Relaxed surfaces of BaLa4Al4SiLi10O20 (Cm)

Miller indices refer to the conventional cell with roughly a = 15.4 Å, b = 7.4 Å, c = 10.8 Å, beta = 131.3°. A slab's termination, or an adsorbate's site, needn't be the most stable one. Unless it was free, the lattice is the bulk crystal's, which may come from another functional.

A (20-1) slab (8 Al, 2 Ba, 8 La, 20 Li, 40 O and 2 Si atoms), relaxed in r2SCAN with the first 34 atoms held:
80
Lattice="7.3881 0 0 -3.694 8.1063 0 0 0 30.7961" pbc="T T F"
O -2.332 6.28 12.148
O 2.332 6.28 12.148
O 3.694 3.724 12.438
La 0 1.951 12.814
Al 3.694 1.979 12.759
O 0 4.353 12.772
Li -1.853 7.697 13.547
Li 1.853 7.697 13.547
O 2.193 1.576 13.615
O 5.195 1.576 13.615
O 0 7.016 13.752
Al 0 5.326 14.261
La 3.694 5.278 14.364
O 3.694 7.728 14.381
Li 1.856 2.942 15.06
Li 5.532 2.942 15.06
O -1.435 4.954 15.239
O 1.435 4.954 15.239
O 0 2.264 15.557
O 3.694 3.173 15.737
Ba 3.694 0.548 15.819
Al 0 0.51 15.924
Li -1.859 6.286 16.659
Li 1.859 6.286 16.659
O 1.397 0.067 16.91
O 5.991 0.067 16.91
O 3.694 5.648 17.124
Al 3.694 3.9 17.347
La 0 3.83 17.378
O 0 6.317 17.574
Li 1.846 1.485 18.164
Li 5.542 1.485 18.164
O 2.241 3.411 18.244
O 5.147 3.411 18.244
Ba 0 0.021 7.799
O 3.694 2.075 8.3
O 0 2.087 8.693
Al 3.694 0.572 9.103
Li -1.63 5.982 9.09
Li 1.63 5.982 9.09
O -1.467 7.764 9.115
O 1.467 7.764 9.115
O 0 5.145 9.511
Al 0 3.412 9.829
O 3.694 5.936 9.803
La 3.694 3.478 9.987
Li 1.389 1.186 10.129
Li 5.999 1.186 10.129
O 1.463 3.034 10.761
O 5.925 3.034 10.761
O 3.694 1.089 11.046
O 0 0.22 11.072
Si 3.694 6.715 11.287
La 0 6.718 11.419
Li -1.822 4.282 12.147
Li 1.822 4.282 12.147
O 3.694 0.758 18.595
Si 0 7.243 18.914
O 0 1.666 18.999
La 3.694 7.313 19.068
Li -1.845 4.845 19.747
Li 1.845 4.845 19.747
O -1.356 6.862 19.739
O 1.356 6.862 19.739
O 0 4.354 20.001
La 3.694 2.391 20.429
O 3.694 4.936 20.402
Al 0 2.662 20.49
O 1.495 2.406 21.425
O 5.893 2.406 21.425
O 3.694 7.615 21.5
Li 1.596 0.548 21.845
Li 5.792 0.548 21.845
O 3.694 0.444 21.869
Al 3.694 5.891 21.949
La 0 6.306 21.872
Li 1.796 3.695 22.673
Li 5.592 3.695 22.673
O -2.108 5.448 22.656
O 2.108 5.448 22.656

A (010) slab (12 Al, 3 Ba, 12 La, 30 Li, 60 O and 3 Si atoms), relaxed in r2SCAN with the first 50 atoms held:
120
Lattice="10.7638 0 0 0.6303 11.5336 0 0 0 26.8938" pbc="T T F"
Li 5.381 0.05 11.599
Li 2.237 1.111 11.612
Li 9.795 2.295 11.606
Li 6.681 3.469 11.599
Li 3.449 4.613 11.609
Li 11.078 5.816 11.6
Li 7.934 6.878 11.588
Li 4.728 8.062 11.594
Li 1.614 9.236 11.601
Li 9.146 10.38 11.59
O 3.38 6.601 11.946
O 5.384 2.042 11.994
O 7.859 8.824 12.012
O 1.719 11.126 12.05
O 9.795 4.286 12.085
La 7.614 1.13 13.447
O 3.015 1.238 13.447
O 10.366 1.686 13.447
Al 4.402 2.324 13.447
La 1.312 3.441 13.447
O 7.615 3.612 13.447
O 3.768 3.973 13.447
Si 8.927 4.609 13.447
Ba 5.671 5.784 13.447
O 1.034 5.9 13.447
O 8.562 6.213 13.447
Al 2.489 6.916 13.447
La 10.171 8.12 13.447
O 5.352 8.401 13.447
O 2.019 8.623 13.447
Al 6.901 9.246 13.447
La 3.73 10.363 13.447
O 9.976 10.513 13.447
O 6.526 10.985 13.447
Al 0.706 11.504 13.447
O 9.795 4.286 14.809
O 1.719 11.126 14.844
O 5.384 2.042 14.9
O 3.38 6.601 14.948
O 7.859 8.824 14.882
Li 5.381 0.05 15.295
Li 2.237 1.111 15.282
Li 9.795 2.295 15.288
Li 6.681 3.469 15.295
Li 3.449 4.613 15.284
Li 11.078 5.816 15.293
Li 7.934 6.878 15.306
Li 4.728 8.062 15.3
Li 1.614 9.236 15.293
Li 9.146 10.38 15.303
Li 6.724 3.705 7.88
Li 7.821 6.757 7.945
Li 9.457 10.348 8.008
O 8.819 0.528 8.215
Li 9.379 2.193 8.208
Li 5.492 11.389 8.22
O 6.844 5.38 8.277
O 2.467 2.984 8.515
O 0.698 7.903 8.502
O 4.922 9.765 8.582
O 7.612 2.778 9.109
O 6.112 0.282 9.453
Al 7.707 1.035 9.522
O 8.739 7.107 9.458
O 10.489 2.647 9.623
La 2.399 6.927 9.615
Ba 0.923 11.475 9.563
La 4.214 2.424 9.74
Al 1.294 3.462 9.707
Al 10.197 8.099 9.674
O 9.465 9.708 9.696
O 3.007 0.254 9.762
La 9.002 4.673 9.779
Al 5.96 5.679 9.797
O 0.837 5.161 9.902
La 6.982 9.183 9.852
Si 4.022 10.198 9.867
O 4.539 4.681 9.997
O 5.655 7.366 10.094
O 2.721 9.269 10.087
O 7.118 5.199 11.077
O 8.379 0.859 11.178
O 2.166 2.974 11.206
O 10.988 7.757 11.231
O 4.972 10.036 11.207
O 8.379 0.859 15.715
O 2.166 2.974 15.688
O 10.988 7.757 15.663
O 4.972 10.036 15.687
O 7.118 5.199 15.817
O 5.655 7.366 16.799
O 2.721 9.269 16.807
O 4.539 4.681 16.897
O 0.837 5.161 16.992
La 6.982 9.183 17.042
Si 4.022 10.198 17.027
O 3.007 0.254 17.132
La 9.002 4.673 17.115
Al 5.96 5.679 17.097
La 4.214 2.424 17.154
Al 1.294 3.462 17.187
Al 10.197 8.099 17.22
O 9.465 9.708 17.197
O 10.489 2.647 17.27
La 2.399 6.927 17.279
Ba 0.923 11.475 17.331
O 6.112 0.282 17.44
Al 7.707 1.035 17.372
O 8.739 7.107 17.436
O 7.612 2.778 17.785
O 4.922 9.765 18.312
O 2.467 2.984 18.378
O 0.698 7.903 18.392
O 6.844 5.38 18.617
O 8.819 0.528 18.679
Li 9.379 2.193 18.686
Li 5.492 11.389 18.674
Li 7.821 6.757 18.949
Li 9.457 10.348 18.886
Li 6.724 3.705 19.014

A (20-1) slab (8 Al, 2 Ba, 8 La, 20 Li, 40 O and 2 Si atoms), relaxed in r2SCAN with the first 37 atoms held:
80
Lattice="7.3881 0 0 -3.694 8.1063 0 0 0 30.8242" pbc="T T F"
Li -1.859 6.286 12.121
Li 1.859 6.286 12.121
O 1.397 0.067 12.371
O 5.991 0.067 12.371
O 3.694 5.648 12.586
La 0 3.83 12.84
Al 3.694 3.9 12.809
O 0 6.317 13.035
Li 1.846 1.485 13.625
Li 5.542 1.485 13.625
O 2.241 3.411 13.706
O 5.147 3.411 13.706
O 3.694 0.726 14.19
O 0 1.636 14.344
La 3.694 7.302 14.339
Si 0 7.202 14.422
Li -1.846 4.831 15.104
Li 1.846 4.831 15.104
O -1.362 6.821 15.267
O 1.362 6.821 15.267
O 0 4.266 15.557
Al 0 2.521 15.878
La 3.694 2.493 15.933
O 3.694 4.895 15.89
Li 1.853 0.132 16.666
Li 5.535 0.132 16.666
O 1.501 2.118 16.734
O 5.887 2.118 16.734
O 3.694 7.558 16.871
Al 3.694 5.868 17.379
O 3.694 0.164 17.5
La 0 5.82 17.483
Li 1.838 3.484 18.179
Li 5.551 3.484 18.179
O -2.259 5.495 18.358
O 2.259 5.495 18.358
O 3.694 2.806 18.676
O 3.694 4.154 8.329
La 0 2.058 8.367
O 0 4.128 8.533
Li -1.541 7.969 8.971
Li 1.541 7.969 8.971
O 2.226 1.709 9.061
O 5.162 1.709 9.061
Al 3.694 2.626 9.07
O 0 7.038 9.294
O 3.694 7.933 9.694
Al 0 5.36 9.774
La 3.694 5.544 9.997
Li 1.704 3.143 10.533
Li 5.684 3.143 10.533
O -1.432 5.025 10.787
O 1.432 5.025 10.787
O 0 2.291 10.978
O 3.694 3.167 11.023
Ba 3.694 0.5 11.436
Al 0 0.557 11.386
O 0 3.753 18.913
Al 3.694 1.046 19.036
Ba 0 1.107 19.163
Li -1.857 6.779 19.897
Li 1.857 6.779 19.897
O 2.311 0.602 20.002
O 5.077 0.602 20.002
O 0 6.266 20.222
La 3.694 4.201 20.548
Al 0 4.544 20.522
O 3.694 6.762 20.71
O -1.462 4.165 21.46
O 1.462 4.165 21.46
La 3.694 0.078 21.919
O 0 1.161 21.925
Li 1.588 2.318 21.961
Li 5.8 2.318 21.961
O 3.694 2.309 22.06
Si 3.694 7.641 22.144
Li -1.789 5.451 22.729
Li 1.789 5.451 22.729
O -2.26 7.182 22.837
O 2.26 7.182 22.837

A (001) slab (8 Al, 2 Ba, 8 La, 20 Li, 40 O and 2 Si atoms), relaxed in r2SCAN with the first 33 atoms held:
80
Lattice="7.3881 0 0 -3.694 7.6765 0 0 0 31.2031" pbc="T T F"
O 3.694 3.355 12.579
Al 0 0.588 12.75
La 3.694 0.613 12.822
O 1.453 1.448 13.301
O 5.935 1.448 13.301
O 3.694 6.607 13.362
Li -1.856 5.915 13.544
Li 1.856 5.915 13.544
Al 3.694 3.552 14.342
O 0 6.363 14.255
La 0 3.605 14.374
O 2.193 4.377 14.805
O 5.195 4.377 14.805
O 3.694 1.959 15.116
Li 1.848 1.232 15.217
Li 5.54 1.232 15.217
O 0 1.741 16.013
Ba 3.694 6.503 15.986
Al 0 6.605 16.031
O -1.397 7.557 16.543
O 1.397 7.557 16.543
Li -1.841 4.169 16.781
Li 1.841 4.169 16.781
O 0 5.003 16.808
O 3.694 4.326 17.474
La 3.694 1.782 17.55
Si 0 1.858 17.656
O 1.362 2.674 18.095
O 6.026 2.674 18.095
O 0 0.412 18.441
Li -1.835 7.174 18.408
Li 1.835 7.174 18.408
O 0 7.593 19.076
Ba 3.694 0.177 7.572
O 3.694 2.555 7.983
O 1.42 0.638 8.581
O 5.968 0.638 8.581
Li -2.056 4.819 8.832
Li 2.056 4.819 8.832
O 3.694 5.738 8.95
Al 3.694 7.442 8.963
O 0 5.017 9.181
La 0 2.613 9.515
Si 3.694 2.584 9.585
O 2.329 3.374 10.095
O 5.06 3.374 10.095
O 3.694 1.107 10.336
Li 2.029 0.167 10.38
Li 5.36 0.167 10.38
O 0 0.417 10.878
Al 0 5.355 10.985
La 3.694 5.343 11.356
O -1.416 6.274 11.48
O 1.416 6.274 11.48
O 0 3.719 11.734
Li 1.859 2.953 12.03
Li 5.529 2.953 12.03
Al 3.694 4.732 19.169
La 0 4.845 19.439
O -2.251 5.683 19.48
O 2.251 5.683 19.48
O 3.694 3.111 19.896
Li 1.768 2.273 20.064
Li 5.621 2.273 20.064
O 0 2.845 20.702
Al 0 7.675 20.89
La 3.694 7.449 21.037
O 2.27 0.894 21.408
O 5.118 0.894 21.408
O 0 6.032 21.585
La 3.694 3.267 22.209
O 3.694 5.525 22.23
Al 0 2.826 22.481
Li -1.566 5.32 22.492
Li 1.566 5.32 22.492
O 0 1.118 23.019
O -1.547 3.445 23.039
O 1.547 3.445 23.039
Li 1.724 1.243 23.157
Li 5.664 1.243 23.157

A (221) slab (16 Al, 4 Ba, 16 La, 40 Li, 80 O and 4 Si atoms), relaxed in r2SCAN with the first 60 atoms held:
160
Lattice="8.5191 0 0 1.0811 20.6364 0 0 0 25.773" pbc="T T F"
La 6.383 8.306 11.548
La 4.279 0.009 11.601
Li 1.339 1.065 11.576
Al 6.982 2.116 11.591
Li 3.989 3.078 11.598
La 1.035 4.075 11.617
Li 6.7 5.159 11.604
Al 3.676 6.154 11.591
Li 0.764 7.242 11.557
Li 3.439 9.271 11.604
Al 9.031 10.289 11.602
Li 6.14 11.382 11.574
Ba 3.171 12.372 11.584
Li 8.784 13.403 11.606
Si 5.903 14.497 11.577
Li 2.97 15.491 11.621
La 8.566 16.542 11.591
Li 5.564 17.56 11.556
Al 2.641 18.56 11.584
Li 8.247 19.578 11.591
O 3.327 4.7 12.529
O 6.048 15.823 12.543
O 6.765 0.659 12.612
O 7.235 3.555 12.583
O 8.854 8.854 12.631
O 5.798 13.178 12.558
O 2.552 17.155 12.644
O 2.787 20.037 12.56
O 3.91 7.558 12.653
O 9.124 11.713 12.656
O 4.024 1.782 13.144
O 6.164 10.16 13.117
O 5.474 18.8 13.134
O 1.194 2.216 13.189
O 0.827 6.048 13.228
O 6.717 6.472 13.207
O 3.265 10.343 13.25
O 3.125 14.377 13.219
O 8.738 14.679 13.173
O 8.352 18.338 13.236
La 8.501 0.055 14.157
Li 5.556 1.02 14.213
Al 2.63 2.038 14.211
Li 8.257 3.132 14.183
Ba 5.288 4.121 14.193
Li 2.382 5.152 14.214
Si 8.02 6.246 14.185
Li 5.087 7.24 14.229
La 2.164 8.292 14.199
Li 7.682 9.309 14.165
Al 4.759 10.31 14.193
Li 1.845 11.328 14.199
La 7.477 12.395 14.209
Li 4.537 13.451 14.184
Al 1.662 14.502 14.199
Li 7.187 15.464 14.206
La 4.233 16.461 14.226
Li 1.379 17.545 14.212
Al 6.875 18.54 14.2
Li 3.962 19.628 14.165
O 1.379 2.115 8.002
O 4.174 2.368 8.038
O 6.444 5.909 8.009
O 1.062 6.541 8.008
O 3.303 10.158 8.036
O 6.473 10.476 7.978
O 8.447 14.268 8.046
O 5.293 18.219 7.991
O 8.398 18.546 7.988
O 3.127 14.621 8.121
Al 8.027 6.21 8.738
Ba 9.594 20.563 8.692
Si 2.747 2.193 8.82
Al 4.896 10.358 8.76
Al 1.516 14.383 8.808
Al 6.869 18.46 8.776
La 2.32 8.275 8.884
La 7.461 12.349 8.899
La 4.17 16.53 8.92
La 5.382 4.187 8.972
Li 7.424 9.337 9.045
Li 4.206 13.454 9.05
Li 5.087 1.106 9.108
Li 0.196 3.027 9.062
Li 1.874 5.24 9.081
Li 5.663 7.214 9.076
Li 2.222 11.26 9.069
Li 7.511 15.462 9.065
Li 9.406 17.526 9.072
Li 4.59 19.579 9.061
O 4.987 11.869 9.744
O 2.896 0.813 9.77
O 2.714 3.531 9.845
O 8.175 4.732 9.774
O 7.768 7.613 9.833
O 4.837 8.85 9.829
O 1.401 12.849 9.758
O 6.676 19.994 9.756
O 1.557 15.839 9.92
O 6.864 17.07 9.946
O 1.9 9.941 10.546
O 4.052 18.396 10.538
O 8.432 1.92 10.596
O 5.543 2.358 10.587
O 5.167 5.897 10.641
O 2.276 6.466 10.57
O 7.593 10.498 10.596
O 7.234 14.263 10.647
O 4.587 14.742 10.622
O 1.152 18.671 10.638
O 7.938 4.909 15.141
O 8.137 7.572 15.148
O 4.863 11.799 15.12
O 6.605 17.077 15.146
O 2.545 0.604 15.222
O 2.666 3.488 15.236
O 4.69 8.881 15.239
O 1.452 13.022 15.17
O 1.799 15.953 15.206
O 7.083 19.981 15.229
O 8.271 1.657 15.859
O 2.34 6.61 15.942
O 7.6 10.691 15.863
O 4.341 14.804 15.928
O 4.034 18.276 15.881
O 1.895 9.825 15.974
O 7.132 13.866 16.001
O 5.373 2.323 16.072
O 5.253 5.947 16.079
O 1.482 19.202 16.053
Li 6.156 11.87 16.648
Li 1.263 0.523 16.664
Li 4.017 3.506 16.725
Li 6.639 4.832 16.702
Li 0.879 7.715 16.705
Li 8.706 13.022 16.723
Li 2.953 15.91 16.746
Li 8.394 20.044 16.735
Li 3.38 8.896 16.756
La 3.146 12.356 16.823
Li 5.462 17.103 16.751
La 4.373 0.095 16.853
La 1.115 4.212 16.879
La 6.306 8.225 16.916
Al 6.914 2.061 16.998
Al 3.753 6.247 17.044
Al 8.979 10.308 16.98
Al 5.725 14.409 17.036
Si 2.801 18.66 16.956
Ba 8.451 16.522 17.101
O 7.555 3.56 17.665
O 8.354 8.839 17.732
O 1.085 11.77 17.72
O 6.399 0.575 17.802
O 3.133 4.759 17.766
O 4.273 7.729 17.843
O 5.097 12.92 17.765
O 6.218 15.859 17.824
O 2.376 17.346 17.758
O 3.367 19.973 17.75

A (100) slab (8 Al, 2 Ba, 8 La, 20 Li, 40 O and 2 Si atoms), relaxed in r2SCAN with the first 32 atoms held:
80
Lattice="7.3881 0 0 0 10.7638 0 0 0 27.0213" pbc="T T F"
O 3.694 2.202 11.428
O 3.694 9.73 11.741
Li 1.848 10.45 11.824
Li 5.54 10.45 11.824
Al 0 4.991 11.903
Ba 3.694 5.093 11.856
O 1.397 3.979 12.281
O 5.991 3.979 12.281
O 0 9.935 12.422
O 0 6.485 12.894
Si 3.694 1.837 13.031
La 0 1.967 13.044
Li 1.856 7.315 13.027
Li 5.532 7.315 13.027
O 2.332 0.969 13.354
O 5.056 0.969 13.354
O 3.694 6.995 13.667
O 3.694 3.148 14.028
Li 1.846 4.083 14.171
Li 5.542 4.083 14.171
La 3.694 9.452 14.199
Al 0 9.559 14.161
O 1.435 8.602 14.583
O 5.953 8.602 14.583
O 0 3.678 14.784
O 0 0.345 15.006
Li 1.853 0.969 15.345
Li 5.535 0.969 15.345
La 0 6.29 15.287
Al 3.694 6.361 15.316
O 2.241 5.38 15.598
O 5.147 5.38 15.598
O 0 1.291 7.973
La 0 3.363 8.443
Li 1.691 9.024 8.514
Li 5.697 9.024 8.514
O 0 8.13 8.587
Al 3.694 3.823 8.819
O 2.283 2.899 8.925
O 5.105 2.899 8.925
O 3.694 8.987 8.982
O 3.694 5.471 9.13
La 3.694 0.494 9.516
Li 1.861 6.198 9.528
Li 5.527 6.198 9.528
Al 0 0.572 9.562
O 1.486 10.46 9.917
O 5.902 10.46 9.917
O 0 5.318 10.128
O 0 2.028 10.627
Al 3.694 8.3 10.643
La 0 8.177 10.748
Li 1.815 2.789 10.82
Li 5.573 2.789 10.82
O 2.247 7.357 11.019
O 5.141 7.357 11.019
O 3.694 0.472 15.974
La 3.694 3.105 16.42
O 3.694 7.686 16.492
Al 0 3.402 16.577
Li 1.801 8.493 16.553
Li 5.587 8.493 16.553
O 1.425 2.52 17.085
O 5.963 2.52 17.085
O 0 7.765 17.131
O 0 5.075 17.495
Al 3.694 0.031 17.724
Ba 0 0.102 17.807
Li 2.1 5.246 17.764
Li 5.288 5.246 17.764
O 2.322 9.695 18.046
O 5.066 9.695 18.046
O 3.694 4.351 18.303
Si 0 6.618 18.325
O 3.694 1.514 18.622
Li 2.455 2.814 18.811
Li 4.933 2.814 18.811
La 3.694 7.862 18.766
O 1.471 6.669 18.997
O 5.918 6.669 18.997

A (10-1) slab (8 Al, 2 Ba, 8 La, 20 Li, 40 O and 2 Si atoms), relaxed in r2SCAN with the first 33 atoms held:
80
Lattice="7.3881 0 0 0 11.5508 0 0 0 27.53" pbc="T T F"
O 3.694 0.814 11.784
O 0 0.122 11.952
Al 3.694 2.529 12.254
O 1.397 6.417 12.35
O 5.991 6.417 12.35
Li 1.846 8.309 12.349
Li 5.542 8.309 12.349
La 0 2.562 12.363
O 0 8.899 12.786
O 2.259 2.899 13.233
O 5.129 2.899 13.233
O 3.694 8.116 13.274
Al 0 10.579 13.349
Li 1.835 4.837 13.413
Li 5.553 4.837 13.413
La 3.694 10.594 13.408
O 3.694 5.468 14.077
O 0 4.668 14.184
O 1.501 10.844 14.256
O 5.887 10.844 14.256
Li 1.838 1.275 14.433
Li 5.551 1.275 14.433
La 0 7.069 14.4
Si 3.694 7.049 14.529
O 0 1.896 14.787
O 3.694 1.096 15.254
O 2.332 7.324 15.414
O 5.056 7.324 15.414
Al 0 3.508 15.51
Li 1.853 9.312 15.522
Li 5.535 9.312 15.522
La 3.694 3.475 15.58
O 0 8.939 16.126
O 0 2.748 8.256
O 0 11.432 8.695
O 3.694 10.883 9.012
Si 0 1.417 9.169
Li 1.859 7.477 9.221
Li 5.529 7.477 9.221
La 3.694 1.441 9.257
O 3.694 7.854 9.512
Li 1.19 3.559 9.587
Li 6.198 3.559 9.587
O 0 7.326 9.877
O 1.368 1.671 10.118
O 6.02 1.671 10.118
Al 3.694 9.543 10.127
La 0 9.773 10.307
O 3.694 3.392 10.664
O 0 4.466 10.728
O 2.238 9.758 11.137
O 5.15 9.758 11.137
Li 1.868 0.228 11.298
Li 5.52 0.228 11.298
Ba 3.694 5.882 11.332
Al 0 6.139 11.29
O 3.694 9.929 16.149
O 1.4 3.855 16.492
O 5.988 3.855 16.492
Ba 0 0.006 16.552
Li 1.838 5.733 16.728
Li 5.55 5.733 16.728
Al 3.694 0.103 16.797
O 0 6.413 17.342
O 3.694 5.63 17.602
O 3.694 2.74 17.666
La 3.694 7.985 17.657
Al 0 8.153 17.712
O 2.221 0.252 17.812
O 5.167 0.252 17.812
Li 2.249 2.075 18.409
Li 5.139 2.075 18.409
O 1.556 8.65 18.453
O 5.832 8.65 18.453
La 0 4.467 18.643
Al 3.694 4.175 18.715
Li 1.884 10.375 18.833
Li 5.504 10.375 18.833
O 2.073 3.922 19.42
O 5.315 3.922 19.42
